Relaxed structures: amorphous SiO2/HfO2 with an oxide layer of 75% Ho and 25% Mo

Each slab has the added oxide between SiO2 below and HfO2 above. Learned potentials melted, quenched and relaxed it. DFT then relaxed only its middle, for up to 12 steps.

A slab (Hf24Ho6Mo2O111Si24), relaxed in r2SCAN:
167
Lattice="10.5 0 0 0 10.5 0 0 0 30" pbc="T T F"
O 3.967 4.629 5.348
O 3.258 1.998 5.583
O 1.226 3.705 5.639
O 4.621 7.228 5.681
Si 2.859 3.557 5.942
O 6.643 5.344 6.011
Si 5.016 5.669 6.095
O 6.356 9.007 6.345
O 9.648 1.973 6.411
O 9.304 4.615 6.391
O 8.404 7.239 6.449
O 3.869 9.921 6.399
Si 10.417 3.417 6.621
Si 4.815 8.59 6.614
O 8.76 9.915 6.572
Si 3.644 0.997 6.83
Si 8.084 5.656 6.775
Si 7.81 8.662 6.977
Si 8.967 0.831 7.36
O 5.014 1.647 7.418
O 2.965 3.715 7.554
O 4.716 5.544 7.672
O 7.546 1.38 7.918
O 2.458 1.23 7.972
O 0.539 3.223 8.14
O 4.599 8.04 8.144
O 2.336 6.853 8.328
O 8.011 5.58 8.404
Si 2.073 2.758 8.506
Si 6.07 1.26 8.565
Si 3.93 6.607 8.57
O 7.625 8.585 8.61
O 9.85 0.458 8.654
O 5.637 10.237 8.934
O 10.43 6.488 9.128
O 0.984 8.976 9.22
Si 1.229 7.396 9.384
Si 9.066 5.733 9.582
O 6.108 2.247 9.816
Si 6.607 9.242 9.794
Si 0.16 10.208 9.86
O 2.618 3.132 9.963
O 9.335 4.247 10.197
O 4.114 6.328 10.177
O 0.955 0.918 10.633
O 8.165 6.57 10.638
O 7.686 9.934 10.784
O 1.728 7.097 10.886
O 5.551 8.846 11.034
O 10.025 9.349 11.092
Si 6.117 2.4 11.412
Si 3.176 3.402 11.448
Si 3.105 6.467 11.477
O 4.769 3.284 11.682
Si 9.055 3.763 11.721
O 7.509 3.164 11.891
O 2.763 4.896 11.95
Si 8.673 9.405 11.971
Si 0.928 1.636 12.108
O 5.931 0.982 12.159
O 10.176 2.696 12.158
Si 8.145 6.423 12.239
O 2.331 2.402 12.381
Si 5.356 9.849 12.363
O 9.214 5.19 12.56
O 8.387 7.951 12.689
O 6.799 5.791 12.901
O 3.368 7.146 12.88
O 3.88 10.202 12.871
O 8.766 0.073 13.064
O 0.824 0.582 13.315
O 6.199 9.475 13.685
Ho 2.482 8.999 14.13
Si 9.992 0.022 14.164
O 10.387 8.966 14.326
Mo 6.878 4.592 14.405
Ho 2.305 5.418 14.4
O 5.634 3.317 14.451
Ho 5.345 1.027 14.696
O 8.364 3.788 14.803
O 1.689 7.229 15.192
O 9.628 0.97 15.38
O 1.419 3.745 15.388
O 4.135 8.546 15.435
O 6.699 5.811 15.576
Ho 6.417 8.414 15.691
O 1.54 9.77 15.998
O 3.867 1.334 16.064
O 3.587 5.427 16.051
Ho 10.024 2.93 16.251
Hf 0.07 8.274 16.306
O 6.375 0.131 16.448
O 8.503 8.832 16.408
O 10.084 6.139 16.584
Hf 3.393 7.31 16.891
Ho 2.949 3.387 16.958
O 5.495 7.251 17.227
O 0.951 2.047 17.575
Hf 1.732 0.22 17.708
O 1.464 7.537 17.72
O 8.801 1.9 17.812
Hf 8.257 10.458 17.775
Hf 4.97 0.769 17.934
O 5.397 2.802 17.885
O 3.506 9.544 17.994
O 10.325 9.604 18.009
O 1.868 4.985 18.24
Mo 0.269 5.779 18.213
O 3.192 1.7 18.415
O 9.886 4.202 18.517
O 6.826 9.016 18.733
O 3.781 7.102 19.014
O 6.685 0.987 19.136
Hf 5.807 7.056 19.14
O 9.975 6.99 19.293
O 6.348 5.195 19.355
Hf 9.813 2.263 19.642
Hf 6.333 3.24 19.596
O 9.147 0.286 19.793
O 1.752 10.474 19.791
Hf 3.205 8.833 19.966
O 4.486 0.107 20.124
Hf 10.138 8.932 20.114
Hf 2.963 1.66 20.37
Hf 6.599 9.933 20.523
O 1.198 2.599 20.587
O 8.223 2.933 20.553
O 4.704 2.819 20.665
O 1.411 8.201 20.738
O 5.16 8.32 20.711
O 8.259 8.571 20.796
O 3.082 1.4 22.376
O 6.579 1.402 22.375
O 10.078 1.4 22.372
O 10.08 6.649 22.372
O 3.082 6.65 22.375
O 6.575 6.651 22.377
O 3.083 3.927 22.567
O 6.576 3.928 22.569
O 10.082 3.925 22.567
O 3.082 9.177 22.568
O 6.578 9.179 22.566
O 10.08 9.177 22.567
Hf 1.332 2.811 22.855
Hf 4.83 2.81 22.859
Hf 8.329 2.812 22.856
Hf 1.33 8.063 22.853
Hf 4.83 8.06 22.857
Hf 8.329 8.063 22.856
Hf 3.082 0.146 23.959
Hf 6.581 0.148 23.959
Hf 10.081 0.15 23.956
Hf 3.082 5.397 23.958
Hf 6.579 5.396 23.96
Hf 10.081 5.397 23.955
O 1.326 1.443 24.329
O 4.834 1.441 24.335
O 8.332 1.441 24.331
O 1.327 6.691 24.325
O 4.83 6.69 24.333
O 8.332 6.688 24.326
O 1.333 4.249 24.382
O 4.828 4.247 24.39
O 8.329 4.247 24.382
O 1.333 9.501 24.38
O 4.831 9.498 24.386
O 8.329 9.499 24.382

A slab (Hf24Ho6Mo2O111Si24), relaxed in r2SCAN:
167
Lattice="10.5 0 0 0 10.5 0 0 0 30" pbc="T T F"
O 2.502 4.258 5.222
O 5.231 5.897 5.444
O 10.445 3.09 5.64
Si 3.899 4.96 5.871
O 7.493 2.953 6.066
O 7.966 6.501 6.101
Si 1.437 3.488 6.235
O 4.702 3.563 6.199
Si 9.06 3.06 6.581
Si 6.396 6.218 6.588
O 0.376 6.528 6.614
O 3.147 6.063 6.844
O 2.119 2.193 6.899
Si 6.14 3.351 6.948
Si 9.309 6.097 6.984
O 9.16 4.525 7.225
O 5.918 7.503 7.444
O 6.425 4.864 7.525
Si 1.668 5.991 7.534
O 9.197 1.808 7.614
O 1.319 4.409 7.595
O 5.834 2.175 8.018
O 5.696 10.062 8.182
O 3.481 0.656 8.264
O 9.209 6.753 8.432
Si 2.323 1.757 8.451
Si 6.169 8.598 8.603
Si 5.029 0.92 8.682
O 7.749 8.847 8.794
O 0.892 1.212 8.973
O 1.892 6.64 9.014
Si 9.854 1.72 9.096
Si 8.873 7.882 9.48
O 2.902 2.791 9.58
O 8.853 0.716 9.842
O 9.905 3.167 9.87
O 10.401 8.243 9.932
O 5.504 8.077 10.023
O 4.947 1.304 10.286
Si 0.96 7.024 10.302
O 0.397 5.543 10.714
O 8.242 7.261 10.831
Si 3.733 2.23 10.895
Si 10.434 4.068 11.115
Si 8.993 0.566 11.441
O 1.718 7.632 11.559
Si 5.254 7.56 11.568
O 0.098 0.617 11.656
O 5.009 5.954 11.66
O 2.718 1.28 11.764
O 4.184 3.462 11.819
O 6.703 3.91 11.787
O 8.278 9.717 11.859
O 0.973 3.158 12.004
O 8.275 1.799 12.175
O 9.249 4.293 12.197
Si 8.04 8.154 12.165
Si 1.227 1.568 12.321
O 4.03 8.357 12.257
Si 5.3 4.516 12.377
Si 7.981 3.337 12.547
O 6.501 7.928 12.551
Si 2.557 8.086 12.857
O 9.108 7.767 13.299
O 1.994 9.418 13.593
O 0.974 1.274 13.901
O 2.55 6.862 13.918
O 5.446 4.535 13.978
O 7.997 3.435 14.156
Si 1.082 10.284 14.648
O 0.21 6.011 14.926
Ho 9.96 3.999 15.034
O 7.821 6.221 15.001
O 10.297 9.382 15.106
Mo 8.745 7.685 15.163
Si 1.737 6.448 15.264
O 7.469 8.809 15.535
Hf 6.672 4.189 15.599
O 2.447 4.973 15.747
O 1.727 0.174 16.089
O 6.725 2.348 16.306
O 1.882 7.478 16.446
O 0.052 2.55 16.463
O 8.511 4.386 16.585
O 5.051 4.336 16.91
O 9.43 7.487 16.875
O 3.28 2.416 16.994
Mo 3.133 4.274 17.294
Ho 0.636 8.995 17.26
Hf 1.375 1.609 17.624
O 6.697 6.405 17.619
Ho 6.419 8.68 17.642
Ho 8.611 2.239 17.741
Ho 5.334 1.918 17.953
O 10.11 0.532 18.067
O 1.671 3.944 18.234
O 3.539 5.82 18.322
Ho 8.835 5.832 18.307
O 6.868 0.353 18.377
O 4.513 9.002 18.367
O 1.936 10.264 18.631
O 6.822 3.363 18.783
O 9.585 3.902 18.922
Hf 5.739 5.185 18.875
O 4.219 3.627 19.19
O 10.496 8.677 19.349
O 7.464 8.488 19.49
O 3.978 1.027 19.809
O 1.056 2.003 19.774
Hf 3.388 9.621 19.838
O 7.433 5.492 19.992
O 0.901 5.853 20.038
Hf 0.131 0.179 20.106
O 8.669 1.641 20.106
Hf 3.153 5.949 20.31
Hf 7.285 0.035 20.363
Hf 0.448 3.85 20.375
O 5.119 6.526 20.355
O 2.558 7.739 20.538
Hf 7.563 3.324 20.734
O 6.156 1.706 20.877
Hf 0.37 7.633 20.933
Hf 4.28 2.63 20.953
Hf 7.079 7.353 21.037
O 9.046 7.028 21.174
O 1.714 9.945 21.236
O 5.658 4.122 21.329
O 2.47 4.204 21.25
O 5.854 9.387 21.306
O 9.129 9.891 21.296
O 9.277 4.152 21.433
O 0.423 3.022 22.957
O 3.92 3.022 22.958
O 7.423 3.025 22.956
O 0.424 8.273 22.959
O 3.922 8.273 22.96
O 7.426 8.274 22.959
O 0.427 0.298 23.153
O 3.926 0.298 23.154
O 7.427 0.299 23.151
O 0.429 5.55 23.154
O 3.927 5.549 23.153
O 7.428 5.551 23.151
Hf 2.177 4.434 23.443
Hf 5.678 4.435 23.441
Hf 9.177 4.436 23.441
Hf 2.176 9.684 23.445
Hf 5.676 9.686 23.442
Hf 9.176 9.685 23.444
Hf 0.427 1.771 24.541
Hf 3.928 1.771 24.542
Hf 7.428 1.772 24.54
Hf 0.429 7.02 24.544
Hf 3.929 7.019 24.544
Hf 7.429 7.02 24.543
O 2.173 3.064 24.916
O 5.674 3.065 24.912
O 9.174 3.065 24.913
O 2.174 8.314 24.919
O 5.675 8.315 24.915
O 9.177 8.315 24.917
O 2.178 0.623 24.968
O 5.679 0.624 24.966
O 9.177 0.624 24.967
O 2.18 5.872 24.968
O 5.68 5.874 24.967
O 9.178 5.874 24.967

A slab (Hf24Ho6Mo2O111Si24), relaxed in r2SCAN:
167
Lattice="10.5 0 0 0 10.5 0 0 0 29" pbc="T T F"
O 4.016 4.548 5.002
O 1.372 5.433 5.121
O 9.2 5.596 5.074
O 5.059 8.904 5.083
O 6.581 5.103 5.208
O 3.246 7.139 5.182
O 7.426 7.683 5.247
O 7.062 10.428 5.32
O 5.934 2.507 5.366
O 8.515 2.015 5.469
O 2.529 9.743 5.46
O 0.161 3.307 5.642
Si 2.9 5.617 5.589
Si 5.436 4.038 5.673
Si 7.759 6.128 5.656
Si 6.535 8.962 5.749
O 0.315 0.647 5.772
Si 0.003 4.905 5.795
Si 3.629 8.592 5.753
Si 7.073 1.446 5.9
Si 9.963 1.967 6.172
Si 1.467 10.311 6.545
O 2.956 5.472 7.215
O 5.168 4.098 7.289
O 7.894 6.068 7.267
O 0.84 8.974 7.263
O 10.377 5.223 7.394
O 3.792 8.636 7.389
O 6.391 8.9 7.388
O 7.075 1.338 7.518
O 2.117 0.875 7.619
O 5.305 6.587 7.748
O 9.82 1.981 7.792
Si 4.356 5.309 8.013
O 4.625 1.343 8.098
Si 5.158 8.145 8.131
Si 9.157 5.873 8.247
O 9.683 7.365 8.729
Si 0.136 8.688 8.709
Si 3.165 1.218 8.804
Si 6.113 1.571 8.781
O 9.926 10.111 9.028
Si 9.901 1.219 9.192
O 6.524 3.024 9.442
O 8.685 4.828 9.408
O 2.92 2.635 9.569
O 4.148 5.162 9.596
O 4.992 8.287 9.701
O 2.931 0.049 9.917
O 6.221 0.398 9.887
O 1.216 8.515 9.913
O 0.58 1.933 10.023
O 8.629 1.458 10.122
Si 7.506 4.066 10.241
Si 1.723 2.9 10.645
O 6.538 5.263 10.753
Si 2.043 9.564 10.843
O 1.444 4.427 11.002
Si 4.967 5.226 10.997
Si 4.631 8.265 11.265
Si 5.981 0.348 11.502
O 8.066 3.375 11.608
O 3.1 8.636 11.647
Si 8.495 1.802 11.701
O 4.518 6.674 11.693
O 4.783 1.299 11.863
O 5.658 9.296 11.936
O 1.088 10.27 11.935
O 4.282 4.239 12.048
O 1.974 2.201 12.149
O 7.365 0.791 12.258
Ho 2.51 5.523 12.453
O 9.842 1.65 12.553
Si 0.863 1.137 12.82
O 6.637 7.242 13.215
Ho 4.082 2.361 13.48
O 1.477 6.48 14.13
O 1.144 1.106 14.37
O 2.902 4.438 14.385
O 5.984 2.268 14.569
O 3.877 0.615 14.758
Mo 6.523 7.067 14.881
O 5.831 5.413 15.133
O 8.22 7.123 15.402
O 5.621 8.511 15.546
Mo 2.139 5.656 15.582
Ho 5.597 0.347 15.951
Hf 6.081 3.544 16.002
Ho 2.345 0.979 16.146
O 3.518 6.513 16.239
O 0.93 4.267 16.269
Ho 9.478 5.573 16.292
O 8.033 3.901 16.356
O 4.135 2.863 16.529
O 0.915 6.848 16.594
O 6.652 1.824 17.268
O 1.415 10.019 17.428
O 3.938 10.35 17.432
Ho 4.55 8.127 17.694
O 6.401 6.851 17.851
O 9.305 7 17.973
Hf 0.624 8.289 18.043
O 6.346 9.594 17.974
O 9.359 9.513 18.119
O 5.946 4.107 18.174
O 9.579 4.504 18.174
Hf 7.988 3.017 18.334
Hf 0.862 3.497 18.287
O 2.585 4.741 18.27
O 2.209 1.972 18.374
O 9.895 1.998 18.483
Hf 4.052 3.2 18.511
Hf 7.766 8.226 18.529
O 2.569 8.104 18.681
Hf 2.752 10.441 19.17
O 4.446 1.56 19.543
Hf 6.025 0.339 19.588
Hf 9.475 0.339 19.602
Hf 6.088 5.645 19.575
O 4.492 6.865 19.582
O 7.705 1.522 19.699
Hf 9.505 5.798 19.726
Hf 2.638 6.156 19.742
O 0.693 6.933 19.728
O 7.839 4.297 20.02
O 7.771 6.874 20.048
O 0.819 9.886 19.99
O 0.748 4.313 20.104
O 4.322 4.423 20.149
O 4.406 9.556 20.055
O 7.804 9.552 20.14
O 2.572 0.274 21.748
O 6.075 0.273 21.746
O 2.574 5.522 21.737
O 6.075 5.523 21.736
O 9.574 5.522 21.735
O 9.572 0.274 21.751
O 2.574 2.993 21.936
O 6.071 2.994 21.937
O 9.572 2.995 21.937
O 2.574 8.248 21.941
O 6.072 8.247 21.94
O 9.573 8.247 21.941
Hf 0.823 4.108 22.218
Hf 4.323 4.107 22.22
Hf 7.822 4.109 22.218
Hf 0.823 9.362 22.233
Hf 4.324 9.36 22.231
Hf 7.823 9.361 22.232
Hf 2.573 1.525 23.331
Hf 6.072 1.523 23.33
Hf 9.571 1.526 23.332
Hf 2.573 6.77 23.323
Hf 6.072 6.77 23.323
Hf 9.572 6.769 23.323
O 0.824 0.228 23.708
O 4.327 0.226 23.705
O 7.821 0.228 23.707
O 0.823 2.67 23.747
O 7.821 2.67 23.749
O 0.822 5.474 23.693
O 4.324 5.474 23.693
O 7.825 5.475 23.693
O 4.321 2.668 23.751
O 0.823 7.914 23.752
O 4.321 7.914 23.753
O 7.821 7.915 23.751

A slab (Hf24Ho6Mo2O111Si24), relaxed in r2SCAN:
167
Lattice="10.5 0 0 0 10.5 0 0 0 30" pbc="T T F"
O 6.726 3.791 5.325
O 4.233 2.712 5.395
O 1.91 1.123 5.784
O 9.252 4.657 5.821
Si 5.255 3.833 6.01
O 4.84 5.424 5.988
O 0.233 6.815 6.138
O 0.331 9.541 6.16
Si 3.357 1.663 6.311
Si 7.985 3.82 6.353
O 4.16 0.255 6.539
O 8.543 8.26 6.613
O 8.288 2.269 6.671
Si 10.364 5.351 6.776
Si 10.164 8.204 6.773
Si 1.011 0.326 6.886
O 1.026 4.237 6.919
O 6.202 9.382 7.012
O 4.175 7.852 7.145
Si 4.406 6.244 7.354
Si 4.647 9.438 7.392
O 10.489 1.35 7.591
O 2.946 2.609 7.592
O 5.408 3.419 7.606
O 7.623 4.59 7.743
O 3.037 5.492 7.745
Si 7.622 9.087 7.666
Si 8.918 1.454 7.909
Si 2.288 4.052 7.92
O 8.337 10.475 8.003
O 1.908 10.267 8.11
O 9.9 5.67 8.308
O 10.433 8.205 8.387
Si 6.268 4.406 8.596
O 5.475 5.844 8.563
O 4.267 9.809 8.933
O 7.386 8.302 9.051
O 8.599 2.178 9.307
Si 10.288 6.881 9.314
Si 2.792 10.256 9.441
O 1.805 3.935 9.458
O 6.473 3.437 9.934
O 1.176 6.441 9.999
O 2.727 1.23 10.132
O 6.764 0.507 10.197
Si 7.375 2.083 10.386
Si 6.878 9.364 10.38
O 9.343 7.045 10.536
O 2.347 9.166 10.556
Si 1.465 4.987 10.653
O 5.573 8.792 11.167
O 2.874 5.31 11.41
O 7.19 6.433 11.547
O 8.049 9.064 11.505
Si 2.755 1.568 11.711
O 0.389 4.358 11.662
Si 8.412 7.486 11.698
O 7.87 2.189 11.925
O 3.64 2.855 12.048
Si 2.61 9.316 12.15
O 3.381 0.249 12.399
O 1.261 1.599 12.42
Si 3.666 4.42 12.45
O 5.18 4.91 12.536
Si 6.363 5.943 12.849
O 3.644 8.301 12.832
Si 5.252 8.689 12.796
O 1.15 9.443 12.847
Ho 9.824 3.003 12.951
O 9.176 7.372 13.132
Si 0.766 0.381 13.522
O 9.712 0.754 13.495
O 5.878 7.342 13.505
O 5.807 9.972 13.561
O 7.404 5.191 13.789
Ho 7.534 0.726 13.906
O 2.948 4.551 13.916
O 10.315 5.329 14.638
O 0.798 3.008 14.689
O 8.348 2.794 14.845
Mo 9.24 7.88 14.899
O 8.317 9.325 14.919
O 1.5 0.449 14.958
Mo 1.511 4.875 15.056
O 0.348 8.294 15.385
Hf 8.127 4.744 15.545
O 2.099 6.421 15.611
O 6.762 0.856 15.998
O 8.461 6.769 16.06
Hf 1.367 1.945 16.277
O 6.634 3.931 16.567
O 2.032 4.017 16.601
O 3.374 1.81 16.674
O 9.793 1.101 16.806
Ho 4.903 0.181 16.888
Hf 7.892 2.202 16.938
O 9.434 3.962 16.915
O 3.911 8.627 16.892
Ho 1.784 8.037 17.113
Ho 4.353 3.811 17.318
O 10.166 8.706 17.97
O 3.77 5.821 18.133
O 5.674 2.086 18.186
O 6.417 6.341 18.264
O 1.753 10.024 18.338
O 0.899 2.252 18.429
O 0.867 6.159 18.386
Hf 4.854 7.587 18.364
Hf 10.239 0.222 18.543
O 5.861 9.425 18.467
Hf 9.932 3.854 18.793
O 8.579 2.491 18.883
Hf 9.919 7.29 19.291
O 8.586 10.333 19.449
O 3.526 3.449 19.485
O 8.91 5.404 19.503
O 3.2 7.941 19.566
Ho 2.397 5.82 19.859
Hf 1.981 2.32 20.131
Hf 5.255 2.316 20.055
Hf 7.032 5.955 20.065
Hf 7.034 9.413 20.102
O 3.479 0.877 20.205
O 8.218 7.714 20.227
Hf 2.396 9.648 20.196
O 0.785 0.581 20.532
O 0.867 4.054 20.466
O 5.742 7.582 20.537
O 5.979 4.174 20.554
O 0.79 7.797 20.599
O 6.04 0.614 20.691
O 1.962 9.401 22.249
O 7.211 9.405 22.247
O 1.966 2.409 22.252
O 7.216 2.412 22.251
O 1.963 5.9 22.253
O 7.215 5.902 22.253
O 9.937 2.404 22.445
O 9.936 5.903 22.449
O 4.683 9.398 22.445
O 9.935 9.404 22.439
O 4.688 2.402 22.451
O 4.686 5.9 22.452
Hf 0.549 0.653 22.731
Hf 5.797 0.65 22.733
Hf 0.552 4.153 22.735
Hf 5.802 4.152 22.739
Hf 5.798 7.65 22.735
Hf 0.548 7.652 22.732
Hf 3.213 2.399 23.839
Hf 8.464 2.402 23.835
Hf 3.212 5.897 23.84
Hf 8.464 5.902 23.838
Hf 3.211 9.396 23.836
Hf 8.463 9.402 23.831
O 1.915 0.654 24.205
O 7.167 0.656 24.204
O 1.919 4.152 24.213
O 7.17 4.155 24.214
O 1.915 7.649 24.208
O 7.167 7.657 24.206
O 4.356 0.644 24.258
O 9.608 0.65 24.256
O 4.361 4.148 24.265
O 9.611 4.151 24.259
O 4.357 7.65 24.263
O 9.608 7.656 24.257

A slab (Hf24Ho6Mo2O111Si24), relaxed in r2SCAN:
167
Lattice="10.5 0 0 0 10.5 0 0 0 30" pbc="T T F"
O 2.177 1.953 5.265
O 4.917 3.121 5.527
O 10.025 1.533 5.683
O 7.594 2.522 5.779
O 1.139 9.95 5.785
O 7.888 10.375 5.912
Si 1.027 1.058 6.043
Si 3.613 2.255 6.038
O 4.228 0.771 6.212
Si 8.544 1.323 6.328
O 7.317 7.693 6.309
Si 6.32 3.353 6.364
O 6.665 4.953 6.372
O 0.892 7.412 6.524
O 9.104 5.886 6.645
O 3.289 8.769 6.663
Si 1.653 8.799 6.832
O 0.946 4.78 6.866
Si 7.343 9.203 6.912
Si 7.544 6.204 6.952
Si 0.102 6.146 7.173
Si 4.272 9.977 7.182
O 3.107 3.1 7.338
O 5.803 9.532 7.304
O 1.308 1.248 7.649
O 6.145 2.661 7.843
Si 2.081 4.221 7.873
O 8.712 1.345 7.972
O 3.034 5.487 8.229
O 8.376 9.32 8.192
O 1.35 9.315 8.374
O 7.179 6.339 8.531
O 3.615 0.023 8.567
Si 2.012 0.276 8.76
O 10.498 6.438 8.753
Si 8.544 0.18 9.096
Si 5.33 2.758 9.196
O 1.399 3.719 9.25
O 5.059 4.283 9.411
Si 3.95 5.459 9.593
O 7.172 0.579 9.827
O 4.911 6.731 9.787
Si 6.541 6.7 9.969
O 4.703 1.729 10.133
O 1.871 0.805 10.245
Si 0.287 6.87 10.3
O 7.045 8.224 10.35
O 9.412 10.01 10.308
O 1.622 7.769 10.508
Si 1.514 4.281 10.773
O 3.007 5.008 10.838
O 9.483 7.548 11.011
Si 8.483 8.808 10.97
Ho 5.579 10.343 11.039
O 0.465 5.465 11.079
O 6.976 5.656 11.096
O 4.062 8.842 11.189
Si 2.634 8.371 11.666
O 1.275 3.127 11.854
O 8.642 3.811 12.106
Ho 2.535 1.341 12.282
O 6.039 3.506 12.337
Si 7.275 4.586 12.305
O 7.729 9.515 12.272
O 1.976 9.679 12.47
O 4.786 1.12 12.623
O 2.399 7.299 12.919
Si 5.089 2.591 13.296
Ho 10.067 2.841 13.3
O 9.858 9.06 13.525
O 3.611 3.199 13.557
Si 8.552 9.984 13.627
O 8.761 1.081 13.708
O 7.357 5.434 13.711
O 4.827 5.758 13.927
Hf 1.161 8.586 13.999
O 0.495 4.758 14.209
O 1.227 1.527 14.289
Ho 2.832 5.414 14.34
O 5.84 2.32 14.74
Si 6.16 5.796 14.767
O 4.709 9.574 14.862
O 7.779 9.661 14.996
O 8.929 3.504 15.264
O 1.062 7.111 15.342
Mo 9.826 5.061 15.549
O 6.334 7.287 15.502
O 1.693 9.798 15.524
O 8.914 6.566 15.564
Si 1.557 0.992 15.813
Ho 7.764 1.442 15.817
O 3.506 7.265 15.75
O 6.176 4.734 16.033
Mo 4.809 8.451 16.109
O 3.056 1.477 16.308
O 3.176 4.328 16.251
Hf 4.617 2.697 16.388
Hf 8.123 8.394 16.655
O 0.428 1.138 16.966
Hf 1.637 8.235 16.971
O 0.089 4.782 17.098
O 6.093 1.504 17.216
O 10.103 8.559 17.238
O 6.227 9.113 17.238
O 3.62 9.172 17.444
O 8.276 10.495 17.378
Hf 6.504 5.049 17.998
O 7.799 6.788 17.958
O 8.182 4.032 18.092
O 4.834 6.414 18.078
O 4.798 3.762 18.218
Hf 2.96 4.76 18.194
O 1.859 6.616 18.171
Hf 6.654 0.054 18.767
Ho 9.992 10.267 18.811
O 1.549 3.519 18.866
Hf 9.989 3.611 18.872
O 1.586 9.356 18.853
O 8.889 1.771 19.352
O 8.018 9.084 19.409
Hf 3.542 9.988 19.39
O 4.851 1.07 19.494
O 5.363 9.076 19.57
Hf 8.541 7.176 19.818
Hf 4.884 7.137 19.885
O 9.982 5.438 19.956
Hf 1.504 7.402 20
O 3.253 5.659 20.114
O 6.661 5.884 20.078
O 10.227 8.158 20.179
O 3.234 8.267 20.456
O 6.73 3.106 20.916
O 10.26 3.106 20.951
O 3.25 2.984 21.074
O 2.942 0.456 21.152
O 6.838 0.563 21.151
O 10.333 0.568 21.201
Hf 5.041 2.045 21.332
Hf 8.453 1.998 21.367
Hf 1.49 2.071 21.525
O 1.455 6.48 21.82
O 4.957 6.479 21.814
O 8.469 6.476 21.819
Hf 3.226 4.946 22.017
Hf 6.731 4.944 22.017
Hf 10.227 4.943 22.018
O 1.476 3.957 22.515
O 4.977 3.96 22.514
O 8.475 3.953 22.524
O 8.46 9.047 22.5
O 1.46 9.051 22.497
O 4.965 9.052 22.485
Hf 10.205 10.149 23.044
Hf 3.207 10.152 23.034
Hf 6.708 10.151 23.045
O 1.465 0.987 23.199
O 4.964 0.987 23.201
O 8.466 0.983 23.217
Hf 1.462 7.383 23.625
Hf 4.963 7.388 23.62
Hf 8.466 7.379 23.627
O 3.216 6.132 23.758
O 6.716 6.134 23.755
O 10.217 6.128 23.764
O 3.218 8.574 24.337
O 6.706 8.572 24.346
O 10.212 8.569 24.345
